Relaxed structures from a DFT study of an O vacancy near the interface of amorphous HfO2 on amorphous In2O3

They can include metastable forms and reference structures, such as a clean host or a free molecule. Learned potentials proposed many of the starting structures, and made any amorphous part.

A reaction's end (Hf40In52O157), relaxed in HSE06:
249
Lattice="11 0 0 0 11 0 0 0 26.2338" pbc="T T T"
O 10.909 9.491 0.006
O 9.558 7.096 0.242
Hf 7.72 8.098 0.232
O 5.88 9.317 0.163
Hf 5.556 5.519 0.339
O 0.052 4.558 0.402
O 3.89 6.513 0.524
O 1.09 0.858 0.581
In 1.827 5.709 0.567
In 9.939 0.244 0.712
O 7.857 0.847 0.81
O 2.726 3.739 0.992
O 2.801 9.72 1.097
In 5.682 0.508 1.194
In 4.328 8.353 1.425
In 0.801 2.939 1.467
O 6.501 7.128 1.622
O 3.685 1.373 1.705
O 8.684 9.244 1.687
In 10.722 8.287 1.89
O 9.946 2.021 1.954
In 7.969 2.887 2.063
O 5.559 4.661 2.127
O 1.501 7.216 2.07
In 2.111 0.16 2.48
O 6.121 2.078 2.618
In 4.212 3.127 2.729
O 1.003 4.742 2.945
O 8.311 4.769 2.971
O 0.213 10.145 3.013
O 5.64 10.29 3.032
O 1.336 1.96 3.346
In 7.421 9.277 3.291
In 6.585 5.93 3.441
O 4.197 7.611 3.395
In 10.167 5.34 3.666
In 2.344 6.456 3.789
O 10.129 7.449 3.795
In 10.282 1.532 3.984
O 8.249 2.088 4.133
O 3.495 4.54 4.201
O 7.202 7.62 4.413
In 6.31 0.995 4.501
O 2.608 10.565 4.537
O 4.346 2.024 4.67
In 1.598 3.616 4.691
O 10.449 3.474 4.883
In 4.13 9.048 4.902
O 7.829 10.492 4.919
In 0.716 9.553 4.986
O 2.184 8.04 5.291
O 6.405 5.025 5.418
In 8.267 3.599 5.598
O 1.284 5.589 5.589
In 8.926 7.533 5.619
O 10.67 0.464 5.688
O 9.186 5.506 5.681
In 4.796 3.725 5.834
In 3.178 0.874 6.139
O 5.026 10.642 6.132
O 6.658 2.384 6.233
O 10.304 8.913 6.448
O 1.809 2.534 6.452
In 8.947 10.567 6.639
O 4.57 7.896 6.664
In 10.744 4.932 6.984
In 2.591 6.72 6.998
O 4.155 5.193 7.24
In 5.984 6.336 7.168
O 7.547 7.854 7.159
In 0.309 1.576 7.541
O 4.188 2.337 7.476
O 9.612 3.117 7.47
O 1.858 10.908 7.641
In 5.982 1.373 7.889
In 5.687 9.335 7.864
O 1.532 5.001 8.15
O 7.37 10.757 8.051
O 10.034 6.409 8.3
O 10.084 0.104 8.38
In 2.945 3.608 8.549
O 1.628 7.689 8.544
O 7.249 5.137 8.609
In 0.372 9.31 8.571
O 4.691 10.95 9.004
In 8.251 7.175 9.059
O 5.937 7.668 9.104
O 1.488 2.163 9.376
In 8.7 3.507 9.372
In 2.656 0.353 9.611
O 6.601 2.361 9.619
In 0.644 6.074 9.685
O 9.565 8.857 9.677
In 8.607 10.79 9.99
O 10.425 4.379 10.054
O 4.033 4.198 10.168
In 6.021 4.454 10.18
O 1.369 9.967 10.433
O 9.312 1.795 10.631
O 6.683 9.999 10.819
In 5.583 0.791 10.868
In 0.359 2.889 11.101
O 7.927 7.296 11.156
In 5.676 7.992 11.155
O 3.614 1.12 11.336
O 7.808 4.235 11.314
O 3.573 7.428 11.266
O 0.464 7.146 11.431
O 1.671 4.716 11.561
O 5.731 5.889 11.71
In 9.692 8.259 11.788
In 3.649 5.411 11.942
In 1.993 8.588 11.852
O 9.035 10.267 12.061
In 8.276 2.564 12.433
O 6.739 1.16 12.497
O 0.972 1.591 12.732
In 7.669 5.864 12.705
O 10.229 3.666 12.882
In 0.218 5.497 12.93
In 3.054 2.212 13.034
O 4.43 3.699 13.105
O 5.818 8.684 13.168
In 7.199 10.24 13.22
O 0.192 9.048 13.277
In 10.503 10.997 13.301
O 9.503 6.781 13.371
O 3.097 9.086 13.543
O 9.273 1.549 14.012
O 7.187 3.455 14.163
O 1.586 3.932 14.248
O 3.98 6.084 14.152
O 6.742 5.997 14.545
O 3.657 1.001 14.599
Hf 0.119 2.652 14.602
O 0.784 6.442 14.71
Hf 4.503 8.093 14.693
O 8.729 9.258 14.691
Hf 5.4 4.322 14.781
In 2.242 10.434 14.829
O 6.9 0.34 15.143
O 0.506 0.544 15.12
Hf 10.444 8.021 15.104
Hf 2.427 5.502 15.505
Hf 7.935 2.204 15.608
O 9.675 3.629 15.648
O 1.185 8.838 15.716
O 6.144 8.398 15.819
O 3.6 3.865 15.92
O 3.849 9.755 16.081
Hf 4.933 0.617 16.191
O 5.901 2.593 16.256
O 9.244 6.533 16.25
O 3.328 7.191 16.309
Hf 7.16 6.838 16.408
Hf 8.093 10.066 16.478
O 9.131 0.83 16.599
O 0.879 2.439 16.607
O 5.715 5.364 16.669
O 10.05 9.39 16.929
Hf 9.397 4.741 17.278
Hf 0.071 0.761 17.402
O 1.746 5.06 17.36
Hf 2.276 8.531 17.367
O 8.034 3.243 17.459
O 6.27 10.708 17.471
O 3.646 1.174 17.602
Hf 2.572 3.119 17.625
O 7.818 8.379 17.747
O 1.516 10.412 17.874
Hf 6.237 3.999 17.973
O 0.679 7.485 18.132
O 7.653 5.627 18.215
O 4.396 3.456 18.531
O 10.612 4.452 18.782
Hf 9.948 8.625 18.834
O 1.486 1.663 18.946
O 8.492 10.353 18.881
O 10.077 1.544 19.054
Hf 6.588 9.674 19.123
O 3.16 9.009 19.204
Hf 2.89 0.144 19.345
Hf 1.212 5.818 19.357
O 5.846 7.854 19.412
O 2.119 3.881 19.616
O 3.177 6.199 19.616
O 4.942 10.75 19.806
O 9.066 7.187 19.893
O 6.136 4.484 20.035
Hf 0.246 2.922 20.129
Hf 7.16 6.389 20.199
O 10.539 9.906 20.268
Hf 8.947 0.594 20.468
Hf 4.086 3.754 20.49
Hf 4.037 7.64 20.518
O 7.226 1.816 20.608
O 0.511 7.416 20.638
O 3.673 1.734 20.722
O 7.127 10.297 21.11
O 0.294 4.899 21.174
O 1.994 10.737 21.237
O 8.425 5.122 21.293
Hf 5.534 0.852 21.364
O 9.627 2.454 21.357
O 5.494 6.599 21.503
Hf 0.878 9.082 21.736
Hf 9.907 6.528 21.838
Hf 7.451 3.483 21.868
O 1.119 2.454 22.008
O 3.184 4.711 21.997
O 7.818 7.577 21.994
O 2.805 8.053 22.045
O 5.354 2.897 22.078
O 9.313 0.114 22.422
O 10.025 8.517 22.633
O 4.406 0.026 22.754
Hf 2.545 1.075 22.832
Hf 8.045 9.542 22.92
Hf 1.32 4.448 23.018
O 6.476 4.746 23.22
O 0.68 6.461 23.181
Hf 10.297 1.783 23.292
Hf 6.508 6.766 23.373
O 8.218 2.667 23.496
O 6.128 8.798 23.538
Hf 4.44 4.381 23.627
O 0.908 0.593 23.849
O 3.027 2.809 23.847
O 1.166 9.029 23.821
O 9.255 6.255 23.884
O 6.871 0.219 23.968
O 10.746 3.662 23.989
O 4.583 6.415 23.977
Hf 2.629 7.291 24.009
O 2.517 5.215 24.492
Hf 5.085 10.192 24.582
Hf 10.492 7.864 24.679
O 8.582 8.932 24.788
O 3.274 0.441 24.897
O 3.508 8.91 24.894
O 9.515 1.171 25.087
Hf 7.614 1.722 25.19
In 9.451 4.799 25.389
O 6.912 6.515 25.405
O 5.019 3.859 25.515
Hf 1.809 10.132 25.544
O 1.284 7.333 25.586
In 3.578 2.255 25.947
O 7.934 3.59 26.211
